Relaxed structures: Ama2 Sr2GeSe4(100) on P42/nmc HfO2(100)

2 cells of Sr2GeSe4(100) on 4 of HfO2(100), with [001] along [010]; the film is strained by −2.4% and −4.2% in the plane and +3.4% along its normal. The learned potential PET-MAD placed the film on the substrate, for up to three pairs of terminations. DFT then relaxed up to 6 Å on each side of the interface, with the rest of the substrate held and the rest of the film rigid, and the same atoms of each slab alone.

The interface (8 Ge, 44 Hf, 88 O, 32 Se and 16 Sr atoms), relaxed in r2SCAN+rVV10:
188
Lattice="7.1284 0 0 0 10.3046 0 0 0 53.76" pbc="T T F"
O 1.782 0.911 6.667
O 5.346 0.911 6.667
O 1.781 3.343 6.733
O 5.345 3.343 6.733
O 1.782 6.063 6.667
O 5.346 6.063 6.667
O 1.781 8.495 6.733
O 5.345 8.495 6.733
Hf -0.001 2.046 7.008
Hf 3.564 2.046 7.008
Hf -0.001 7.199 7.008
Hf 3.564 7.199 7.008
Hf 1.782 4.676 8.272
Hf 5.347 4.676 8.272
Hf 1.782 9.829 8.272
Hf 5.347 9.829 8.272
O 0.001 0.693 8.519
O 3.565 0.693 8.519
O 0.001 5.846 8.519
O 3.565 5.846 8.519
O 3.563 3.313 8.566
O 7.128 3.313 8.566
O 3.563 8.465 8.566
O 7.128 8.465 8.566
O 1.781 4.135 10.332
O 5.345 4.135 10.332
O 1.781 9.288 10.332
O 5.345 9.288 10.332
O 1.783 1.568 10.489
O 5.347 1.568 10.489
Hf 0.002 2.522 10.499
Hf 3.566 2.522 10.499
O 1.783 6.72 10.489
O 5.347 6.72 10.489
Hf 0.002 7.675 10.499
Hf 3.566 7.675 10.499
Hf 1.782 0 12.172
Hf 5.346 0 12.172
O 0 1.038 12.172
O 3.564 1.038 12.172
O 0 3.615 12.172
O 3.564 3.615 12.172
Hf 1.782 5.152 12.172
Hf 5.346 5.152 12.172
O 0 6.191 12.172
O 3.564 6.191 12.172
O 0 8.767 12.172
O 3.564 8.767 12.172
O 1.782 1.538 13.954
O 5.346 1.538 13.954
Hf 0 2.576 13.954
Hf 3.564 2.576 13.954
O 1.782 4.114 13.954
O 5.346 4.114 13.954
O 1.782 6.69 13.954
O 5.346 6.69 13.954
Hf 0 7.729 13.954
Hf 3.564 7.729 13.954
O 1.782 9.266 13.954
O 5.346 9.266 13.954
Hf 1.782 0 15.736
Hf 5.346 0 15.736
O 0 1.038 15.736
O 3.564 1.038 15.736
O 0 3.615 15.736
O 3.564 3.615 15.736
Hf 1.782 5.152 15.736
Hf 5.346 5.152 15.736
O 0 6.191 15.736
O 3.564 6.191 15.736
O 0 8.767 15.736
O 3.564 8.767 15.736
O 1.782 1.538 17.518
O 5.346 1.538 17.518
Hf 0 2.576 17.518
Hf 3.564 2.576 17.518
O 1.782 4.114 17.518
O 5.346 4.114 17.518
O 1.782 6.69 17.518
O 5.346 6.69 17.518
Hf 0 7.729 17.518
Hf 3.564 7.729 17.518
O 1.782 9.266 17.518
O 5.346 9.266 17.518
Hf 1.782 0 19.3
Hf 5.346 0 19.3
O 0 1.038 19.3
O 3.564 1.038 19.3
O 0 3.615 19.3
O 3.564 3.615 19.3
Hf 1.782 5.152 19.3
Hf 5.346 5.152 19.3
O 0 6.191 19.3
O 3.564 6.191 19.3
O 0 8.767 19.3
O 3.564 8.767 19.3
O 1.749 1.542 21.026
O 5.349 1.613 20.974
Hf 3.521 2.489 20.977
O 1.797 6.717 21
O 5.342 6.715 21.026
Hf 0.019 7.665 20.981
Hf 3.568 7.691 20.994
Hf 0.003 2.59 21.054
O 1.745 4.149 21.142
O 1.758 9.28 21.098
O 5.312 9.287 21.096
O 5.496 4.17 21.168
O 3.537 0.812 22.794
O 3.574 3.433 22.785
O 7.104 8.58 22.836
O 7.029 0.804 22.916
O 0.018 5.982 22.945
O 3.517 8.608 22.866
O 3.612 5.998 23.003
O 0.169 3.408 23.088
Hf 5.382 4.863 23.112
Hf 5.301 9.934 23.073
Hf 1.719 10.017 23.058
Hf 1.875 4.806 23.251
Hf 3.545 2.165 24.356
Hf 0.003 7.384 24.446
Hf 3.538 7.478 24.52
O 1.728 1.218 24.617
Hf 6.966 2.075 24.584
O 5.346 8.643 24.64
O 1.723 8.745 24.647
O 5.241 1.005 24.733
O 5.284 3.499 24.671
O 1.761 6.276 24.773
O 5.372 6.187 24.855
O 2.406 3.759 24.953
Sr 4.241 4.755 26.518
Se 6.722 2.672 27.273
Se 3.263 7.674 27.305
Se 2.252 0.351 28.548
Se 6.651 9.138 28.793
Se 5.908 5.503 28.925
Ge 1.207 2.369 28.999
Ge 4.901 7.625 29.039
Se 2.917 3.97 29.146
Sr 4.91 1.306 29.381
Sr 1.407 6.665 29.426
Se 0.026 2.469 31.067
Se 3.693 7.801 31.097
Sr 1.23 9.914 31.503
Sr 4.739 4.75 31.617
Se 3.578 1.788 32.277
Se 0.013 6.941 32.277
Se 6.579 0.282 34.27
Ge 4.863 1.86 34.273
Sr 1.465 2.736 34.273
Se 5.954 3.961 34.273
Se 3.015 5.435 34.27
Ge 1.299 7.012 34.273
Sr 5.029 7.889 34.273
Se 2.389 9.113 34.273
Se 3.578 1.792 36.269
Se 0.014 6.944 36.269
Sr 4.678 4.726 36.93
Sr 1.114 9.878 36.93
Se 0.011 2.501 37.593
Se 3.575 7.653 37.593
Se 2.37 0.353 39.591
Sr 5.015 1.583 39.593
Ge 1.278 2.455 39.594
Se 3.002 4.039 39.593
Se 5.934 5.505 39.591
Sr 1.451 6.736 39.593
Ge 4.842 7.607 39.594
Se 6.566 9.191 39.593
Se 0.01 2.5 41.593
Se 3.574 7.652 41.593
Sr 1.099 9.863 42.225
Sr 4.745 4.697 42.312
Se 3.611 1.81 42.825
Se 0.078 6.89 42.819
Sr 1.337 2.928 44.479
Sr 5.062 7.703 44.74
Ge 1.341 7.031 44.84
Se 2.496 9.109 44.778
Se 6.401 0.312 44.853
Ge 4.692 1.95 44.946
Se 3.008 5.433 44.957
Se 5.826 3.979 45.198
Se 3.19 1.832 46.765
Se 0.058 7.117 46.832
Sr 1.072 9.971 47.116

The strained slab of Ama2 Sr2GeSe4(100) alone (8 Ge, 32 Se and 16 Sr atoms), relaxed in r2SCAN+rVV10:
56
Lattice="7.1284 0 0 0 10.3046 0 0 0 33.6" pbc="T T F"
Sr 4.637 4.654 6.598
Se 3.623 7.491 6.908
Se 6.756 2.489 6.971
Se 2.264 0.323 8.529
Ge 1.137 2.353 8.792
Se 6.588 9.167 8.767
Se 2.856 3.994 8.892
Se 6.07 5.48 8.949
Ge 4.917 7.565 8.898
Sr 1.512 6.888 9.001
Sr 4.913 1.372 9.243
Se 0.052 2.488 10.913
Se 3.653 7.714 10.923
Sr 1.197 9.903 11.418
Sr 4.682 4.734 11.507
Se 3.586 1.785 12.147
Se 0.022 6.937 12.147
Se 6.588 0.279 14.139
Ge 4.872 1.857 14.142
Sr 1.474 2.733 14.143
Se 5.962 3.957 14.142
Se 3.024 5.431 14.139
Ge 1.308 7.009 14.142
Sr 5.038 7.885 14.143
Se 2.398 9.109 14.142
Se 3.587 1.788 16.138
Se 0.022 6.94 16.138
Sr 4.687 4.722 16.799
Sr 1.123 9.874 16.799
Se 0.019 2.497 17.462
Se 3.584 7.649 17.462
Se 2.379 0.349 19.46
Sr 5.024 1.58 19.463
Ge 1.287 2.451 19.463
Se 3.011 4.035 19.462
Se 5.943 5.501 19.46
Sr 1.459 6.732 19.463
Ge 4.851 7.604 19.463
Se 6.575 9.188 19.462
Se 0.018 2.496 21.463
Se 3.583 7.649 21.463
Sr 1.107 9.86 22.094
Sr 4.753 4.694 22.181
Se 3.619 1.807 22.694
Se 0.086 6.887 22.688
Sr 1.346 2.925 24.348
Sr 5.071 7.699 24.609
Se 2.505 9.105 24.647
Se 6.41 0.308 24.722
Ge 1.35 7.028 24.71
Ge 4.701 1.947 24.816
Se 3.017 5.429 24.827
Se 5.835 3.976 25.067
Se 3.198 1.828 26.634
Se 0.066 7.113 26.702
Sr 1.08 9.967 26.986
